Relaxed structures: Pm-3m BaSnO3(100) on P42/mnm MgSb2O6(100)

5 cells of BaSnO3(100) on 2 of MgSb2O6(100), with [02-1] along [001]; the film is strained by +0.9% and +0.4% in the plane and −0.1% along its normal. The learned potential PET-MAD placed the film on the substrate, for up to three pairs of terminations. DFT then relaxed up to 6 Å on each side of the interface, with the rest of the substrate held and the rest of the film rigid, and the same atoms of each slab alone.

The interface (25 Ba, 16 Mg, 171 O, 32 Sb and 25 Sn atoms), relaxed in r2SCAN+rVV10:
269
Lattice="0 9.2538 0 -9.3006 0 0 0 0 51.84" pbc="T T F"
O -6.383 2.961 6.579
O -1.733 2.961 6.579
O -6.38 6.292 6.579
O -1.729 6.292 6.579
O -6.156 0 6.709
O -1.505 0 6.709
Mg -6.933 4.627 7.553
Mg -2.282 4.627 7.553
Sb -6.891 1.557 7.687
Sb -2.241 1.557 7.687
Sb -6.89 7.695 7.687
Sb -2.24 7.695 7.687
O -7.99 0 8.412
O -3.34 0 8.412
O -8.031 3.017 8.524
O -3.381 3.017 8.524
O -8.033 6.237 8.523
O -3.382 6.237 8.523
O -5.605 4.627 9.129
O -0.955 4.627 9.129
O -5.622 1.556 9.163
O -0.971 1.556 9.163
O -5.623 7.698 9.164
O -0.973 7.698 9.164
Mg -9.277 0 10.042
Mg -4.627 0 10.042
Sb -4.665 3.082 10.014
Sb -0.014 3.082 10.014
Sb -4.665 6.173 10.014
Sb -0.015 6.173 10.014
O -8.358 1.589 10.925
O -3.708 1.589 10.925
O -8.414 4.628 10.892
O -3.764 4.628 10.892
O -8.358 7.665 10.925
O -3.708 7.665 10.925
O -6.045 3.043 11.442
O -1.395 3.043 11.442
O -6.044 6.211 11.443
O -1.394 6.211 11.443
O -6.079 0.001 11.479
O -1.429 0.001 11.479
Sb -6.975 1.55 12.358
Sb -2.325 1.55 12.358
Mg -6.975 4.627 12.358
Mg -2.325 4.627 12.358
Sb -6.975 7.703 12.358
Sb -2.325 7.703 12.358
O -7.864 0 13.246
O -3.213 0 13.246
O -7.896 3.041 13.279
O -3.246 3.041 13.279
O -7.896 6.212 13.279
O -3.246 6.212 13.279
O -5.571 1.585 13.762
O -0.921 1.585 13.762
O -5.539 4.627 13.795
O -0.888 4.627 13.795
O -5.571 7.668 13.762
O -0.921 7.668 13.762
Mg -4.65 0 14.683
Mg 0 0 14.683
Sb -4.65 3.076 14.683
Sb 0 3.076 14.683
Sb -4.65 6.177 14.683
Sb 0 6.177 14.683
O -8.38 1.585 15.604
O -3.729 1.585 15.604
O -8.412 4.627 15.571
O -3.762 4.627 15.571
O -8.38 7.668 15.604
O -3.729 7.668 15.604
O -6.087 0 16.12
O -1.437 0 16.12
O -6.055 3.041 16.087
O -1.404 3.041 16.087
O -6.055 6.212 16.087
O -1.404 6.212 16.087
Sb -6.975 1.55 17.008
Sb -2.325 1.55 17.008
Mg -6.975 4.627 17.008
Mg -2.325 4.627 17.008
Sb -6.975 7.703 17.008
Sb -2.325 7.703 17.008
O -7.864 0 17.896
O -3.213 0 17.896
O -7.896 3.041 17.929
O -3.246 3.041 17.929
O -7.896 6.212 17.929
O -3.246 6.212 17.929
O -5.571 1.585 18.412
O -0.921 1.585 18.412
O -5.539 4.627 18.445
O -0.888 4.627 18.445
O -5.571 7.668 18.412
O -0.921 7.668 18.412
Mg -4.65 0 19.333
Mg 0 0 19.333
Sb -4.65 3.076 19.333
Sb 0 3.076 19.333
Sb -4.65 6.177 19.333
Sb 0 6.177 19.333
O -8.379 1.599 20.241
O -3.706 1.587 20.225
O -8.411 4.62 20.221
O -3.753 4.622 20.216
O -8.364 7.654 20.238
O -3.701 7.67 20.221
O -1.389 0.008 20.817
O -6.05 3.046 20.767
O -1.378 3.048 20.771
O -6.041 6.21 20.761
O -1.371 6.192 20.762
O -6.072 9.251 20.785
Sb -6.997 1.546 21.638
Sb -2.316 7.693 21.633
Sb -2.335 1.57 21.664
Mg -7.014 4.636 21.698
Mg -2.281 4.598 21.741
Sb -6.982 7.694 21.667
O -7.936 9.252 22.432
O -3.234 0.004 22.471
O -3.361 3.002 22.542
O -3.291 6.193 22.469
O -7.942 6.23 22.597
O -7.909 3.014 22.651
O -5.711 1.57 23.117
O -1.035 7.603 23.132
O -5.592 7.701 23.085
O -1.042 1.632 23.169
O -5.601 4.689 23.188
O -0.794 4.561 23.345
Mg -0.069 9.244 23.777
Mg -4.574 9.246 23.89
Sb -4.772 3.092 23.974
Sb -4.55 6.246 23.965
Sb -9.256 6.213 24.12
Sb -9.167 2.935 24.189
O -3.542 4.564 24.597
O -3.5 7.713 24.738
O -8.371 7.821 24.77
O -4.017 1.583 24.928
O -8.438 1.31 24.961
O -8.134 4.737 25.008
O -5.614 6.448 25.526
O -1.167 6.089 25.698
O -0.865 3.067 25.826
O -5.814 3.36 25.781
Sn -2.281 4.356 26.172
Sn -6.795 5.262 26.471
Sn -2.672 7.651 26.613
Sn -8.294 8.828 26.577
O -1.034 8.812 26.58
Sn -4.833 1.68 26.81
O -6.595 0.614 26.884
O -3.336 5.804 27.023
O -3.868 9.179 27.141
O -3.272 2.933 27.167
O -7.673 6.988 27.23
O -6.562 4.87 28.409
Ba -1.939 1.043 28.691
O -8.608 9.227 28.721
O -5.065 1.865 28.841
Ba -7.732 2.551 28.8
O -2.662 7.49 28.836
Ba -5.684 8.181 28.786
O -1.05 3.75 28.854
Ba -0.235 6.343 28.888
Ba -3.916 4.494 29.105
O -7.603 7.26 30.721
O -4.863 6.408 30.793
Sn -2.908 7.375 30.844
Sn -8.539 9.155 30.823
O -6.688 0.79 30.878
Sn -4.843 1.738 30.869
O -0.135 1.777 30.858
O -2.976 2.66 30.894
Sn -1.098 3.629 30.857
O -8.508 4.566 30.865
Sn -6.687 5.436 30.892
O -3.903 9.171 30.861
O -5.792 3.606 30.951
O -2.063 5.488 30.97
O -1.036 8.231 30.983
Ba -2.026 0.843 32.915
O -4.816 1.768 32.915
Ba -7.606 2.694 32.915
O -1.096 3.619 32.915
Ba -3.886 4.545 32.915
O -6.676 5.47 32.915
Ba -0.166 6.395 32.915
O -2.956 7.321 32.915
Ba -5.746 8.246 32.915
O -8.536 9.171 32.915
O -6.676 0.843 34.974
Sn -4.816 1.768 34.974
O -0.166 1.768 34.974
O -2.956 2.694 34.974
O -5.746 3.619 34.974
Sn -1.096 3.619 34.974
O -8.536 4.545 34.974
Sn -6.676 5.47 34.974
O -2.026 5.47 34.974
O -4.816 6.395 34.974
O -7.606 7.321 34.974
Sn -2.956 7.321 34.974
O -1.096 8.246 34.974
Sn -8.536 9.171 34.974
O -3.886 9.171 34.974
Ba -2.026 0.843 37.032
O -4.816 1.768 37.032
Ba -7.606 2.694 37.032
O -1.096 3.619 37.032
Ba -3.886 4.545 37.032
O -6.676 5.47 37.032
Ba -0.166 6.395 37.032
O -2.956 7.321 37.032
Ba -5.746 8.246 37.032
O -8.536 9.171 37.032
O -6.676 0.843 39.091
Sn -4.816 1.768 39.091
O -0.166 1.768 39.091
O -2.956 2.694 39.091
O -5.746 3.619 39.091
Sn -1.096 3.619 39.091
O -8.536 4.545 39.091
Sn -6.676 5.47 39.091
O -2.026 5.47 39.091
O -4.816 6.395 39.091
O -7.606 7.321 39.091
Sn -2.956 7.321 39.091
O -1.096 8.246 39.091
Sn -8.536 9.171 39.091
O -3.886 9.171 39.091
Ba -2.027 0.839 41.116
O -4.818 1.767 41.148
Ba -7.607 2.69 41.116
O -1.098 3.618 41.148
Ba -3.887 4.54 41.116
O -6.678 5.469 41.148
Ba -0.167 6.391 41.116
O -2.958 7.32 41.148
Ba -5.747 8.242 41.116
O -8.538 9.17 41.148
O -6.676 0.841 43.189
Sn -4.817 1.765 43.211
O -0.166 1.766 43.188
O -2.956 2.692 43.189
O -5.746 3.617 43.188
Sn -1.097 3.616 43.211
O -8.537 4.543 43.189
Sn -6.677 5.467 43.211
O -2.026 5.467 43.188
O -4.816 6.394 43.189
O -7.606 7.318 43.188
Sn -2.957 7.317 43.211
O -1.096 8.244 43.189
Sn -8.537 9.168 43.211
O -3.886 9.169 43.188
Ba -2.023 0.841 45.108
Ba -7.603 2.691 45.108
Ba -3.883 4.542 45.108
Ba -0.163 6.393 45.108
Ba -5.743 8.243 45.108
O -4.819 1.764 45.245
O -1.099 3.615 45.245
O -6.679 5.465 45.245
O -2.959 7.316 45.245
O -8.539 9.167 45.245

The strained slab of Pm-3m BaSnO3(100) alone (25 Ba, 75 O and 25 Sn atoms), relaxed in r2SCAN+rVV10:
125
Lattice="0 9.2538 0 -9.3006 0 0 0 0 32" pbc="T T F"
O -6.666 0.837 6.786
Sn -4.806 1.763 6.791
O -0.156 1.763 6.778
O -2.946 2.688 6.786
O -5.736 3.613 6.778
Sn -1.086 3.614 6.791
O -8.526 4.539 6.786
Sn -6.666 5.464 6.791
O -2.016 5.464 6.778
O -4.806 6.39 6.786
O -7.596 7.315 6.778
Sn -2.946 7.315 6.791
O -1.086 8.24 6.786
Sn -8.526 9.166 6.791
O -3.876 9.166 6.778
Ba -2.015 0.838 8.759
O -4.806 1.763 8.804
Ba -7.596 2.688 8.759
O -1.086 3.614 8.804
Ba -3.876 4.539 8.759
O -6.667 5.465 8.804
Ba -0.155 6.39 8.759
O -2.946 7.316 8.804
Ba -5.736 8.241 8.759
O -8.527 9.166 8.804
O -6.666 0.838 10.852
Sn -4.806 1.764 10.86
O -0.156 1.764 10.851
O -2.946 2.689 10.852
O -5.736 3.615 10.851
Sn -1.086 3.615 10.86
O -8.526 4.54 10.852
Sn -6.666 5.465 10.86
O -2.016 5.465 10.851
O -4.806 6.391 10.852
O -7.596 7.316 10.851
Sn -2.946 7.316 10.86
O -1.086 8.241 10.852
Sn -8.526 9.167 10.86
O -3.876 9.167 10.851
Ba -2.016 0.839 12.906
O -4.806 1.765 12.906
Ba -7.596 2.69 12.906
O -1.086 3.615 12.906
Ba -3.876 4.541 12.906
O -6.666 5.466 12.906
Ba -0.156 6.391 12.906
O -2.946 7.317 12.906
Ba -5.736 8.242 12.906
O -8.526 9.168 12.906
O -6.666 0.839 14.965
Sn -4.806 1.765 14.965
O -0.156 1.765 14.965
O -2.946 2.69 14.965
O -5.736 3.615 14.965
Sn -1.086 3.615 14.965
O -8.526 4.541 14.965
Sn -6.666 5.466 14.965
O -2.016 5.466 14.965
O -4.806 6.391 14.965
O -7.596 7.317 14.965
Sn -2.946 7.317 14.965
O -1.086 8.242 14.965
Sn -8.526 9.168 14.965
O -3.876 9.168 14.965
Ba -2.016 0.839 17.023
O -4.806 1.765 17.023
Ba -7.596 2.69 17.023
O -1.086 3.615 17.023
Ba -3.876 4.541 17.023
O -6.666 5.466 17.023
Ba -0.156 6.391 17.023
O -2.946 7.317 17.023
Ba -5.736 8.242 17.023
O -8.526 9.168 17.023
O -6.666 0.839 19.082
Sn -4.806 1.765 19.082
O -0.156 1.765 19.082
O -2.946 2.69 19.082
O -5.736 3.615 19.082
Sn -1.086 3.615 19.082
O -8.526 4.541 19.082
Sn -6.666 5.466 19.082
O -2.016 5.466 19.082
O -4.806 6.391 19.082
O -7.596 7.317 19.082
Sn -2.946 7.317 19.082
O -1.086 8.242 19.082
Sn -8.526 9.168 19.082
O -3.876 9.168 19.082
Ba -2.017 0.835 21.107
O -4.808 1.764 21.139
Ba -7.597 2.686 21.107
O -1.088 3.614 21.139
Ba -3.877 4.537 21.107
O -6.668 5.465 21.139
Ba -0.157 6.388 21.107
O -2.948 7.316 21.139
Ba -5.737 8.238 21.107
O -8.528 9.166 21.139
O -6.667 0.838 23.18
Sn -4.807 1.761 23.202
O -0.156 1.762 23.178
O -2.946 2.688 23.18
O -5.736 3.613 23.178
Sn -1.087 3.612 23.202
O -8.527 4.539 23.18
Sn -6.667 5.463 23.202
O -2.016 5.464 23.178
O -4.806 6.39 23.18
O -7.596 7.314 23.178
Sn -2.947 7.314 23.202
O -1.086 8.241 23.18
Sn -8.527 9.164 23.202
O -3.876 9.165 23.178
Ba -2.013 0.837 25.099
Ba -7.593 2.688 25.099
Ba -3.873 4.538 25.099
Ba -0.153 6.389 25.099
Ba -5.733 8.24 25.099
O -4.809 1.76 25.235
O -1.089 3.611 25.235
O -6.669 5.462 25.235
O -2.949 7.312 25.235
O -8.529 9.163 25.235

The interface (25 Ba, 16 Mg, 171 O, 32 Sb and 25 Sn atoms), relaxed in r2SCAN+rVV10:
269
Lattice="0 9.2538 0 -9.3006 0 0 0 0 53.76" pbc="T T F"
O -6.383 2.961 7.058
O -1.733 2.961 7.058
O -6.38 6.292 7.058
O -1.729 6.292 7.058
O -6.156 0 7.188
O -1.505 0 7.188
Mg -6.933 4.627 8.032
Mg -2.282 4.627 8.032
Sb -6.891 1.557 8.166
Sb -2.241 1.557 8.166
Sb -6.89 7.695 8.166
Sb -2.24 7.695 8.166
O -7.99 0 8.892
O -3.34 0 8.892
O -8.031 3.017 9.003
O -3.381 3.017 9.003
O -8.033 6.237 9.002
O -3.382 6.237 9.002
O -5.622 1.556 9.643
O -0.971 1.556 9.643
O -5.605 4.627 9.609
O -0.955 4.627 9.609
O -5.623 7.698 9.644
O -0.973 7.698 9.644
Mg -9.277 0 10.521
Mg -4.627 0 10.521
Sb -4.665 3.082 10.494
Sb -0.014 3.082 10.494
Sb -4.665 6.173 10.493
Sb -0.015 6.173 10.493
O -8.358 1.589 11.404
O -3.708 1.589 11.404
O -8.414 4.628 11.371
O -3.764 4.628 11.371
O -8.358 7.665 11.404
O -3.708 7.665 11.404
O -6.045 3.043 11.921
O -1.395 3.043 11.921
O -6.044 6.211 11.922
O -1.394 6.211 11.922
O -6.079 0.001 11.959
O -1.429 0.001 11.959
Sb -6.975 1.55 12.837
Sb -2.325 1.55 12.837
Mg -6.975 4.627 12.837
Mg -2.325 4.627 12.837
Sb -6.975 7.703 12.837
Sb -2.325 7.703 12.837
O -7.864 0 13.725
O -3.213 0 13.725
O -7.896 3.041 13.758
O -3.246 3.041 13.758
O -7.896 6.212 13.758
O -3.246 6.212 13.758
O -5.571 1.585 14.241
O -0.921 1.585 14.241
O -5.571 7.668 14.241
O -0.921 7.668 14.241
O -5.539 4.627 14.274
O -0.888 4.627 14.274
Mg -4.65 0 15.162
Mg 0 0 15.162
Sb -4.65 3.076 15.162
Sb 0 3.076 15.162
Sb -4.65 6.177 15.162
Sb 0 6.177 15.162
O -8.38 1.585 16.083
O -3.729 1.585 16.083
O -8.412 4.627 16.05
O -3.762 4.627 16.05
O -8.38 7.668 16.083
O -3.729 7.668 16.083
O -6.087 0 16.599
O -1.437 0 16.599
O -6.055 3.041 16.567
O -1.404 3.041 16.567
O -6.055 6.212 16.567
O -1.404 6.212 16.567
Sb -6.975 1.55 17.487
Sb -2.325 1.55 17.487
Mg -6.975 4.627 17.487
Mg -2.325 4.627 17.487
Sb -6.975 7.703 17.487
Sb -2.325 7.703 17.487
O -7.864 0 18.376
O -3.213 0 18.376
O -7.896 3.041 18.408
O -3.246 3.041 18.408
O -7.896 6.212 18.408
O -3.246 6.212 18.408
O -5.571 1.585 18.892
O -0.921 1.585 18.892
O -5.539 4.627 18.924
O -0.888 4.627 18.924
O -5.571 7.668 18.892
O -0.921 7.668 18.892
Mg -4.65 0 19.812
Mg 0 0 19.812
Sb -4.65 3.076 19.812
Sb 0 3.076 19.812
Sb -4.65 6.177 19.812
Sb 0 6.177 19.812
O -8.375 1.587 20.733
O -3.721 1.59 20.742
O -8.412 4.625 20.701
O -3.756 4.627 20.701
O -8.368 7.664 20.73
O -3.722 7.669 20.735
O -6.042 3.05 21.237
O -1.433 0.001 21.282
O -1.378 3.037 21.252
O -6.029 6.205 21.251
O -1.379 6.218 21.253
O -6.086 9.244 21.261
Sb -6.98 1.543 22.131
Mg -6.976 4.624 22.147
Sb -6.978 7.7 22.144
Sb -2.328 1.546 22.159
Mg -2.296 4.626 22.151
Sb -2.338 7.713 22.151
O -3.281 3.051 23.044
O -7.948 6.2 23.026
O -3.29 6.205 23.026
O -7.901 9.247 23.023
O -3.263 0.007 23.06
O -7.928 3.038 23.06
O -5.665 1.604 23.577
O -5.694 7.649 23.644
O -1.048 7.649 23.64
O -1.044 1.597 23.659
O -0.994 4.605 23.785
O -5.688 4.65 23.793
Sb -9.192 3.035 24.545
Sb -4.601 3.098 24.464
Sb -9.236 6.178 24.485
Sb -4.558 6.201 24.494
Mg -9.238 9.216 24.516
Mg -4.665 0.036 24.58
O -3.72 4.636 25.379
O -8.439 4.636 25.477
O -8.678 1.563 25.606
O -8.691 7.574 25.615
O -4.053 7.637 25.593
O -4.326 1.741 25.724
Ba -0.345 0.372 28.247
O -3.074 1.218 28.23
O -8.842 3.149 28.212
O -5.1 4.966 28.172
Ba -7.867 5.909 28.21
O -1.349 6.757 28.192
O -6.847 8.703 28.196
Ba -5.966 2.149 28.252
Ba -2.31 4.045 28.263
Ba -4.079 7.745 28.31
O -7.842 1.265 30.227
Sn -3.167 1.258 30.239
Sn -8.773 3.125 30.227
O -4.118 3.111 30.206
O -6.91 4.028 30.245
Sn -5.066 4.962 30.206
O -3.191 5.868 30.246
Sn -1.32 6.809 30.218
O -8.761 7.745 30.211
Sn -6.898 8.666 30.218
O -5.04 0.356 30.261
O -1.323 2.195 30.3
O -0.393 4.973 30.285
O -5.977 6.816 30.267
O -2.243 8.652 30.291
Ba -0.388 0.334 32.296
O -3.194 1.27 32.296
Ba -5.976 2.19 32.294
O -8.75 3.11 32.294
Ba -2.259 4.043 32.298
O -5.045 4.952 32.285
Ba -7.834 5.89 32.293
O -1.32 6.813 32.291
Ba -4.114 7.733 32.3
O -6.914 8.67 32.287
O -5.044 0.337 34.339
O -7.835 1.262 34.339
Sn -3.184 1.262 34.339
O -1.324 2.187 34.339
Sn -8.765 3.113 34.339
O -4.114 3.113 34.339
O -6.904 4.038 34.339
Sn -5.044 4.963 34.339
O -0.394 4.963 34.339
O -3.184 5.889 34.339
O -5.974 6.814 34.339
Sn -1.324 6.814 34.339
O -8.765 7.739 34.339
Sn -6.904 8.665 34.339
O -2.254 8.665 34.339
Ba -0.394 0.337 36.398
O -3.184 1.262 36.398
Ba -5.974 2.187 36.398
O -8.765 3.113 36.398
Ba -2.254 4.038 36.398
O -5.044 4.963 36.398
Ba -7.835 5.889 36.398
O -1.324 6.814 36.398
Ba -4.114 7.739 36.398
O -6.904 8.665 36.398
O -5.044 0.337 38.456
O -7.835 1.262 38.456
Sn -3.184 1.262 38.456
O -1.324 2.187 38.456
Sn -8.765 3.113 38.456
O -4.114 3.113 38.456
O -6.904 4.038 38.456
Sn -5.044 4.963 38.456
O -0.394 4.963 38.456
O -3.184 5.889 38.456
O -5.974 6.814 38.456
Sn -1.324 6.814 38.456
O -8.765 7.739 38.456
Sn -6.904 8.665 38.456
O -2.254 8.665 38.456
Ba -0.394 0.337 40.515
O -3.184 1.262 40.515
Ba -5.974 2.187 40.515
O -8.765 3.113 40.515
Ba -2.254 4.038 40.515
O -5.044 4.963 40.515
Ba -7.835 5.889 40.515
O -1.324 6.814 40.515
Ba -4.114 7.739 40.515
O -6.904 8.665 40.515
O -5.044 0.335 42.567
O -7.835 1.262 42.567
Sn -3.184 1.261 42.563
O -1.324 2.186 42.567
Sn -8.764 3.112 42.563
O -4.115 3.112 42.567
O -6.904 4.037 42.567
Sn -5.044 4.962 42.563
O -0.394 4.963 42.567
O -3.184 5.888 42.567
O -5.975 6.814 42.567
Sn -1.324 6.813 42.563
O -8.764 7.738 42.567
Sn -6.904 8.664 42.563
O -2.255 8.665 42.567
O -3.186 1.259 44.617
O -8.766 3.11 44.617
O -5.046 4.961 44.617
O -1.326 6.811 44.617
O -6.906 8.662 44.617
Ba -0.394 0.332 44.671
Ba -5.974 2.183 44.671
Ba -2.254 4.034 44.671
Ba -7.835 5.885 44.671
Ba -4.114 7.735 44.671
O -5.044 0.331 46.641
Sn -3.185 1.258 46.636
O -1.324 2.182 46.641
Sn -8.765 3.109 46.636
O -6.904 4.032 46.641
Sn -5.045 4.959 46.636
O -3.184 5.883 46.641
Sn -1.325 6.81 46.636
O -8.764 7.734 46.641
Sn -6.905 8.661 46.636
O -7.834 1.258 46.653
O -4.114 3.109 46.653
O -0.394 4.959 46.653
O -5.974 6.81 46.653
O -2.254 8.661 46.653

The strained slab of Pm-3m BaSnO3(100) alone (25 Ba, 75 O and 25 Sn atoms), relaxed in r2SCAN+rVV10:
125
Lattice="0 9.2538 0 -9.3006 0 0 0 0 32" pbc="T T F"
O -3.176 1.261 6.77
O -8.757 3.112 6.77
O -5.036 4.963 6.77
O -1.316 6.814 6.77
O -6.896 8.664 6.77
Ba -0.385 0.336 6.911
Ba -5.965 2.187 6.911
Ba -2.245 4.037 6.911
Ba -7.825 5.888 6.911
Ba -4.105 7.739 6.911
O -5.036 0.336 8.828
O -7.826 1.262 8.83
Sn -3.175 1.262 8.798
O -1.315 2.187 8.828
Sn -8.756 3.112 8.798
O -4.106 3.112 8.83
O -6.896 4.038 8.828
Sn -5.036 4.963 8.798
O -0.385 4.963 8.83
O -3.176 5.888 8.828
O -5.966 6.814 8.83
Sn -1.315 6.814 8.798
O -8.756 7.739 8.828
Sn -6.896 8.665 8.798
O -2.245 8.665 8.83
Ba -0.385 0.337 10.892
O -3.176 1.262 10.869
Ba -5.965 2.187 10.892
O -8.756 3.113 10.869
Ba -2.245 4.038 10.892
O -5.036 4.964 10.869
Ba -7.825 5.889 10.892
O -1.316 6.814 10.869
Ba -4.105 7.74 10.892
O -6.896 8.665 10.869
O -5.035 0.338 12.92
O -7.825 1.263 12.92
Sn -3.175 1.263 12.92
O -1.315 2.188 12.92
Sn -8.755 3.114 12.92
O -4.105 3.114 12.92
O -6.895 4.039 12.92
Sn -5.035 4.965 12.92
O -0.385 4.965 12.92
O -3.175 5.89 12.92
O -5.965 6.815 12.92
Sn -1.315 6.815 12.92
O -8.755 7.741 12.92
Sn -6.895 8.666 12.92
O -2.245 8.666 12.92
Ba -0.385 0.338 14.979
O -3.175 1.263 14.979
Ba -5.965 2.188 14.979
O -8.755 3.114 14.979
Ba -2.245 4.039 14.979
O -5.035 4.965 14.979
Ba -7.825 5.89 14.979
O -1.315 6.815 14.979
Ba -4.105 7.741 14.979
O -6.895 8.666 14.979
O -5.035 0.338 17.038
O -7.825 1.263 17.038
Sn -3.175 1.263 17.038
O -1.315 2.188 17.038
Sn -8.755 3.114 17.038
O -4.105 3.114 17.038
O -6.895 4.039 17.038
Sn -5.035 4.965 17.038
O -0.385 4.965 17.038
O -3.175 5.89 17.038
O -5.965 6.815 17.038
Sn -1.315 6.815 17.038
O -8.755 7.741 17.038
Sn -6.895 8.666 17.038
O -2.245 8.666 17.038
Ba -0.385 0.338 19.096
O -3.175 1.263 19.096
Ba -5.965 2.188 19.096
O -8.755 3.114 19.096
Ba -2.245 4.039 19.096
O -5.035 4.965 19.096
Ba -7.825 5.89 19.096
O -1.315 6.815 19.096
Ba -4.105 7.741 19.096
O -6.895 8.666 19.096
O -5.035 0.337 21.148
O -7.826 1.263 21.148
Sn -3.175 1.262 21.144
O -1.315 2.187 21.148
Sn -8.755 3.113 21.144
O -4.105 3.113 21.148
O -6.895 4.038 21.148
Sn -5.035 4.963 21.144
O -0.385 4.964 21.148
O -3.175 5.889 21.148
O -5.965 6.815 21.148
Sn -1.315 6.814 21.144
O -8.755 7.739 21.148
Sn -6.895 8.665 21.144
O -2.245 8.666 21.148
O -3.177 1.26 23.198
O -8.757 3.111 23.198
O -5.037 4.962 23.198
O -1.317 6.812 23.198
O -6.897 8.663 23.198
Ba -0.385 0.334 23.252
Ba -5.965 2.184 23.252
Ba -2.245 4.035 23.252
Ba -7.825 5.886 23.252
Ba -4.105 7.737 23.252
O -5.035 0.332 25.222
O -7.825 1.259 25.233
Sn -3.175 1.259 25.218
O -1.315 2.183 25.222
Sn -8.756 3.11 25.218
O -4.105 3.11 25.233
O -6.895 4.033 25.222
Sn -5.036 4.96 25.218
O -0.385 4.96 25.233
O -3.175 5.884 25.222
O -5.965 6.811 25.233
Sn -1.315 6.811 25.218
O -8.755 7.735 25.222
Sn -6.896 8.662 25.218
O -2.245 8.662 25.233
